Relaxed structures from a DFT study of the gas-phase reaction Mo(N(CH3)2)4 + SiH3NHSiH3 → Mo(N(SiH3)2)(N(CH3)2)3 + HN(CH3)2; second reactant: a molecular model of an imide bridge, surface modeled: silicon nitride

They can include metastable forms and fragments. Learned potentials proposed many of the starting structures.

A free molecule (6 C, 24 H, 1 Mo, 4 N and 2 Si atoms, singlet), relaxed in ωB97X-D3(BJ):
37
pbc="F F F"
Mo -0.016 -0.038 0.002
C 1.673 -1.612 1.817
H 2.743 -1.764 1.577
H 1.539 -1.802 2.899
H 1.088 -2.375 1.278
N 1.217 -0.282 1.455
C 2.029 0.771 2.039
H 1.979 0.745 3.144
H 3.095 0.674 1.752
H 1.671 1.755 1.704
C 1.77 1.018 -2.169
H 1.597 1.093 -3.26
H 2.861 0.917 -2.012
H 1.442 1.96 -1.705
N 1.038 -0.099 -1.601
C 1.476 -1.382 -2.125
H 2.566 -1.531 -2
H 1.242 -1.477 -3.202
H 0.955 -2.204 -1.605
C -1.334 2.433 -0.961
H -0.992 3.486 -0.957
H -1.016 1.969 -1.906
H -2.441 2.441 -0.937
N -0.782 1.7 0.167
C -1.216 2.242 1.446
H -0.874 3.287 1.571
H -2.319 2.238 1.535
H -0.804 1.643 2.27
Si -2.27 -1.594 -1.556
H -3.723 -1.906 -1.435
H -2.115 -0.392 -2.422
H -1.626 -2.736 -2.265
N -1.568 -1.295 -0.023
Si -2.1 -1.848 1.506
H -1.772 -0.828 2.54
H -3.572 -2.086 1.523
H -1.44 -3.122 1.914

A free molecule (6 C, 24 H, 1 Mo, 4 N and 2 Si atoms, triplet), relaxed in ωB97X-D3(BJ):
37
pbc="F F F"
Mo 0.022 -0.052 0.048
C 1.299 -1.305 -2.325
H 1.846 -0.848 -3.172
H 1.643 -2.354 -2.228
H 0.23 -1.319 -2.591
N 1.507 -0.56 -1.097
C 2.893 -0.518 -0.679
H 3.306 -1.533 -0.511
H 2.993 0.05 0.259
H 3.524 -0.023 -1.441
C 0.453 2.754 1.033
H -0.263 2.956 0.224
H 1.443 3.146 0.725
H 0.129 3.323 1.924
N 0.492 1.333 1.326
C 1.34 1.013 2.459
H 0.973 1.503 3.381
H 2.387 1.343 2.302
H 1.348 -0.074 2.637
C -1.446 -1.328 2.374
H -1.115 -2.06 3.135
H -2.534 -1.472 2.22
H -1.292 -0.316 2.774
N -0.704 -1.495 1.138
C -0.876 -2.808 0.54
H -0.313 -2.876 -0.406
H -0.497 -3.604 1.209
H -1.939 -3.026 0.32
Si -2.917 0.469 -0.824
H -3.164 0.765 0.618
H -3.846 1.298 -1.641
H -3.283 -0.963 -1.03
N -1.288 0.789 -1.238
Si -0.723 1.721 -2.556
H -1.751 2.715 -2.978
H 0.513 2.46 -2.176
H -0.389 0.897 -3.753

The products' complex (8 C, 31 H, 1 Mo, 5 N and 2 Si atoms, singlet), relaxed in ωB97X-D3(BJ):
47
pbc="F F F"
Mo 0.153 -0.023 0.261
C -1.176 -0.934 -2.835
H -1.473 -1.829 -2.276
H -0.213 -1.138 -3.324
H -1.925 -0.737 -3.623
N -1.05 0.198 -1.908
C -0.822 1.459 -2.626
H 0.034 1.345 -3.301
H -1.697 1.757 -3.231
H -0.584 2.258 -1.912
C 2.132 0.257 -2.126
H 3.101 -0.274 -2.198
H 2.25 1.215 -2.672
H 1.391 -0.359 -2.645
N 1.768 0.442 -0.74
C 2.826 1.168 -0.046
H 2.569 1.327 1.009
H 2.997 2.16 -0.509
H 3.789 0.62 -0.084
C 2.162 -1.232 2.097
H 1.941 -2.273 2.402
H 2.701 -1.264 1.141
H 2.833 -0.801 2.864
N 0.944 -0.446 1.968
C 0.177 -0.467 3.201
H 0.77 -0.085 4.054
H -0.728 0.147 3.1
H -0.14 -1.499 3.451
C -0.3 2.46 1.778
H -0.997 2.632 2.62
H -0.077 3.449 1.331
H 0.634 2.052 2.183
N -0.877 1.555 0.785
C -2.106 2.148 0.288
H -2.777 2.381 1.136
H -2.67 1.468 -0.362
H -1.937 3.096 -0.259
Si -2.522 -1.677 0.629
H -3.098 -3.047 0.762
H -2.766 -0.939 1.897
H -3.329 -0.975 -0.421
N -0.876 -1.762 0.205
H -1.948 0.266 -1.448
Si 0.008 -3.192 -0.075
H 0.144 -4.062 1.129
H -0.611 -4.031 -1.144
H 1.375 -2.814 -0.53
